Relaxed structures from a DFT study of gaseous NHtBu; name: tert-butylaminyl radical

They can include metastable forms and fragments. An ion may have rearranged or come apart. Learned potentials proposed many of the starting structures.

The neutral form of the molecule with SMILES CC(C)(C)[NH] (4 C, 10 H and 1 N atoms, doublet), relaxed in ωB97X-D3(BJ):
15
pbc="F F F"
C 1.394 -0.022 0.384
C -0.008 -0.074 -0.253
C -0.77 -1.311 0.232
C -0.789 1.208 0.091
N 0.136 -0.164 -1.699
H 1.98 -0.911 0.104
H 1.312 0.006 1.482
H 1.944 0.875 0.059
H -0.906 -1.291 1.325
H -0.222 -2.226 -0.037
H -1.762 -1.358 -0.244
H -0.945 1.278 1.179
H -1.775 1.206 -0.399
H -0.24 2.107 -0.235
H 0.65 0.678 -1.99

The cation of the molecule with SMILES CC(C)(C)[NH] (4 C, 10 H and 1 N atoms, charge +1, singlet), relaxed in ωB97X-D3(BJ):
15
pbc="F F F"
C 1.92 -0.53 -0.243
C -0.403 0.246 0.011
C -0.839 -1.108 0.454
C -1.386 1.359 -0.083
N 0.836 0.461 -0.287
H 1.765 -1.291 -1.021
H 1.951 -1.009 0.745
H 2.869 -0.013 -0.426
H -1.928 -1.153 0.573
H -0.368 -1.35 1.422
H -0.519 -1.877 -0.267
H -1.875 1.485 0.897
H -2.177 1.074 -0.796
H -0.933 2.31 -0.395
H 1.088 1.398 -0.584

The anion of the molecule with SMILES CC(C)(C)[NH] (4 C, 10 H and 1 N atoms, charge -1, singlet), relaxed in ωB97X-D3(BJ):
15
pbc="F F F"
C 1.302 -0.058 0.618
C 0.031 -0.155 -0.278
C -0.976 -1.074 0.439
C -0.591 1.272 -0.335
N 0.289 -0.718 -1.577
H 1.754 -1.059 0.709
H 1.101 0.34 1.636
H 2.046 0.601 0.135
H -1.236 -0.716 1.455
H -0.55 -2.089 0.513
H -1.896 -1.144 -0.165
H -0.829 1.696 0.664
H -1.514 1.237 -0.937
H 0.109 1.961 -0.841
H 0.96 -0.095 -2.038
